Relaxed structures from a DFT study of CpH adsorbed on Ni/Si-terminated NiSi(010) (axes b < a < c)

They can include metastable forms and reference structures, such as a clean host or a free molecule. Learned potentials proposed many of the starting structures, and made any amorphous part.

A slab (C5H6Ni40Si40), relaxed in rev-vdW-DF2 with the first 32 atoms held:
91
Lattice="11.2008 0 0 -5.6004 10.3126 0 0 0 22.5" pbc="T T F"
Ni 1.742 0.04 6
Ni 7.342 0.04 6
Si -0.473 0.931 6
Si 5.128 0.931 6
Ni 1.058 2.618 6
Ni 6.659 2.618 6
Si 3.273 3.509 6
Si 8.873 3.509 6
Ni 1.742 5.196 6
Ni 7.343 5.196 6
Si -0.473 6.087 6
Si 5.128 6.087 6
Ni 1.058 7.774 6
Ni 6.659 7.774 6
Si -2.328 8.666 6
Si 3.273 8.666 6
Si 2.328 1.647 7.682
Si 7.928 1.647 7.682
Ni -1.058 2.538 7.682
Ni 4.542 2.538 7.682
Si 0.473 4.225 7.682
Si 6.073 4.225 7.682
Ni -1.742 5.117 7.682
Ni 3.858 5.117 7.682
Si -3.273 6.803 7.682
Si 2.328 6.803 7.682
Ni -1.058 7.695 7.682
Ni 4.542 7.695 7.682
Si 0.473 9.382 7.682
Si 6.073 9.382 7.682
Ni -1.742 10.273 7.682
Ni 3.858 10.273 7.682
Ni 7.364 0.049 9.343
Si 5.171 0.938 9.322
Si 3.253 3.522 9.319
Ni 1.745 5.208 9.347
Ni 7.363 5.195 9.333
Si -0.447 6.109 9.334
Si 5.151 6.098 9.335
Si -2.355 8.679 9.337
Ni 1.716 0.053 9.395
Si -0.502 0.926 9.377
Ni 1.033 2.619 9.354
Ni 6.681 2.627 9.369
Si 8.879 3.476 9.371
Ni 1.076 7.806 9.398
Ni 6.65 7.795 9.36
Si 3.282 8.676 9.356
Si 2.372 1.692 10.994
Ni 4.542 2.564 10.962
Si 0.437 4.198 11.012
Si 6.08 4.241 11.01
Ni -1.733 5.118 10.966
Ni 3.893 5.108 10.995
Si -3.243 6.8 11.006
Si 2.373 6.777 11.031
Ni -1.078 7.725 10.988
Ni 4.534 7.678 11.035
Ni -1.718 10.307 10.966
Si 7.913 1.573 11.1
Ni -1.091 2.499 11.108
Si 6.021 9.387 11.074
Si 0.475 9.457 11.063
Ni 3.859 10.234 11.104
Ni 1.008 7.785 12.438
Ni 1.766 0.125 12.484
Ni 1.11 2.665 12.543
Ni 1.734 5.198 12.529
Ni 6.692 7.798 12.539
Si 5.144 0.976 12.636
Ni 6.639 2.689 12.555
Si 8.798 3.538 12.644
Ni 7.358 5.241 12.561
Si -0.408 6.049 12.61
Si 5.236 6.056 12.637
Si -2.411 8.684 12.603
Si 3.249 3.491 12.682
Si 3.144 8.586 12.685
Ni 7.282 0.085 12.79
Si -0.414 0.955 12.768
C 10.007 0.636 14.522
H 5.648 9.089 14.537
C 8.5 0.707 14.639
C 3.464 8.721 14.57
C 2.355 9.748 14.754
H 7.982 1.627 14.908
C 4.72 9.498 14.978
H 3.31 7.767 15.091
H -0.716 1.389 15.17
H 1.366 9.512 15.151
H 4.838 9.47 16.077

A slab (C5H6Ni40Si40), relaxed in rev-vdW-DF2 with the first 32 atoms held:
91
Lattice="11.2008 0 0 -5.6004 10.3126 0 0 0 22.5" pbc="T T F"
Ni 1.742 0.04 6
Ni 7.342 0.04 6
Si -0.473 0.931 6
Si 5.128 0.931 6
Ni 1.058 2.618 6
Ni 6.659 2.618 6
Si 3.273 3.509 6
Si 8.873 3.509 6
Ni 1.742 5.196 6
Ni 7.343 5.196 6
Si -0.473 6.087 6
Si 5.128 6.087 6
Ni 1.058 7.774 6
Ni 6.659 7.774 6
Si -2.328 8.666 6
Si 3.273 8.666 6
Si 2.328 1.647 7.682
Si 7.928 1.647 7.682
Ni -1.058 2.538 7.682
Ni 4.542 2.538 7.682
Si 0.473 4.225 7.682
Si 6.073 4.225 7.682
Ni -1.742 5.117 7.682
Ni 3.858 5.117 7.682
Si -3.273 6.803 7.682
Si 2.328 6.803 7.682
Ni -1.058 7.695 7.682
Ni 4.542 7.695 7.682
Si 0.473 9.382 7.682
Si 6.073 9.382 7.682
Ni -1.742 10.273 7.682
Ni 3.858 10.273 7.682
Si -0.46 0.937 9.337
Si 5.151 0.941 9.336
Ni 1.046 2.633 9.341
Si 3.232 3.512 9.324
Si 5.16 6.101 9.313
Ni 1.036 7.775 9.339
Si -2.352 8.684 9.337
Si 3.25 8.673 9.332
Ni 1.729 0.068 9.404
Ni 7.348 0.057 9.361
Ni 6.684 2.636 9.388
Si 8.89 3.517 9.357
Ni 1.724 5.2 9.371
Ni 7.37 5.2 9.357
Si -0.481 6.051 9.38
Ni 6.663 7.792 9.355
Ni 3.873 5.141 10.947
Ni -1.05 2.517 11.028
Ni 4.527 2.563 10.955
Si 6.039 4.263 11
Si -3.248 6.76 11.039
Si 2.34 6.818 10.998
Ni -1.08 7.695 10.984
Ni 4.522 7.682 10.983
Si 0.428 9.379 11.002
Si 6.023 9.368 11.047
Ni -1.743 10.309 11
Ni 3.871 10.276 11.002
Si 2.324 1.729 11.082
Si 7.983 1.663 11.069
Si 0.506 4.142 11.11
Ni -1.704 5.066 11.128
Ni 1.74 0.08 12.486
Ni 7.315 0.059 12.515
Ni 6.625 2.686 12.498
Ni 1.798 5.264 12.539
Ni 1.065 7.83 12.542
Ni 6.647 7.776 12.54
Si 5.211 0.938 12.603
Si 3.308 3.559 12.647
Ni 7.311 5.205 12.57
Si -0.359 6.13 12.6
Si 3.185 8.643 12.61
Si -2.434 8.652 12.605
Si -0.395 0.95 12.655
Si 5.167 6.043 12.673
Si 8.805 3.45 12.78
Ni 1.171 2.672 12.853
C 10.041 1.303 14.396
C -1.442 2.834 14.364
C -0.037 3.382 14.515
H 0.156 4.452 14.601
H 9.167 0.693 14.655
C 0.833 2.407 14.99
H 0.597 0.219 15.216
H 9.147 3.14 15.24
C 0.046 1.164 15.343
H 1.808 2.629 15.428
H -0.261 1.235 16.407

A slab (C5H6Ni40Si40), relaxed in rev-vdW-DF2 with the first 32 atoms held:
91
Lattice="11.2008 0 0 -5.6004 10.3126 0 0 0 22.5" pbc="T T F"
Ni 1.742 0.04 6
Ni 7.342 0.04 6
Si -0.473 0.931 6
Si 5.128 0.931 6
Ni 1.058 2.618 6
Ni 6.659 2.618 6
Si 3.273 3.509 6
Si 8.873 3.509 6
Ni 1.742 5.196 6
Ni 7.343 5.196 6
Si -0.473 6.087 6
Si 5.128 6.087 6
Ni 1.058 7.774 6
Ni 6.659 7.774 6
Si -2.328 8.666 6
Si 3.273 8.666 6
Si 2.328 1.647 7.682
Si 7.928 1.647 7.682
Ni -1.058 2.538 7.682
Ni 4.542 2.538 7.682
Si 0.473 4.225 7.682
Si 6.073 4.225 7.682
Ni -1.742 5.117 7.682
Ni 3.858 5.117 7.682
Si -3.273 6.803 7.682
Si 2.328 6.803 7.682
Ni -1.058 7.695 7.682
Ni 4.542 7.695 7.682
Si 0.473 9.382 7.682
Si 6.073 9.382 7.682
Ni -1.742 10.273 7.682
Ni 3.858 10.273 7.682
Si 5.176 0.954 9.299
Ni 6.683 2.638 9.343
Si 3.257 3.534 9.326
Si -0.464 6.075 9.346
Si 5.146 6.093 9.34
Si -2.386 8.659 9.313
Ni 7.371 0.05 9.364
Ni 1.716 0.051 9.37
Si -0.501 0.923 9.387
Ni 1.027 2.626 9.36
Si 8.893 3.501 9.382
Ni 1.74 5.21 9.362
Ni 7.354 5.212 9.372
Ni 1.069 7.778 9.379
Ni 6.642 7.788 9.355
Si 3.281 8.681 9.354
Ni -1.104 7.686 10.938
Ni -1.724 10.29 10.889
Si 2.38 1.686 10.967
Ni 4.539 2.554 10.961
Si 0.422 4.213 11.026
Si 6.095 4.192 11.024
Ni -1.755 5.129 11.034
Ni 3.896 5.121 11.017
Ni 4.533 7.695 11.022
Si 0.404 9.398 10.972
Si 7.947 1.621 11.059
Ni -1.086 2.503 11.132
Si 2.365 6.798 11.058
Si -3.316 6.863 11.121
Si 6.081 9.354 11.079
Ni 3.9 10.24 11.144
Ni 1.883 0.111 12.463
Ni 7.235 0.058 12.525
Ni 1.119 2.655 12.52
Ni 1.735 5.2 12.536
Si 5.318 6.091 12.529
Ni 0.978 7.819 12.467
Ni 6.624 2.615 12.568
Ni 7.366 5.206 12.573
Si -0.406 6.059 12.643
Si -2.287 8.681 12.633
Si -0.305 0.89 12.746
Si 5.098 0.902 12.651
Si 3.243 3.478 12.666
Si 8.774 3.462 12.72
Si 3.129 8.623 12.698
Ni 6.65 7.939 12.833
C 3.841 8.501 14.497
H 8.503 0.214 14.637
C 10.724 0.225 14.562
C 5.309 8.164 14.658
C 6.052 9.336 14.665
H 3.185 7.81 15.049
C 3.774 9.959 15.022
H 5.65 7.242 15.131
H -4.136 9.419 15.06
H -0.119 1.052 15.197
H 3.711 9.967 16.125
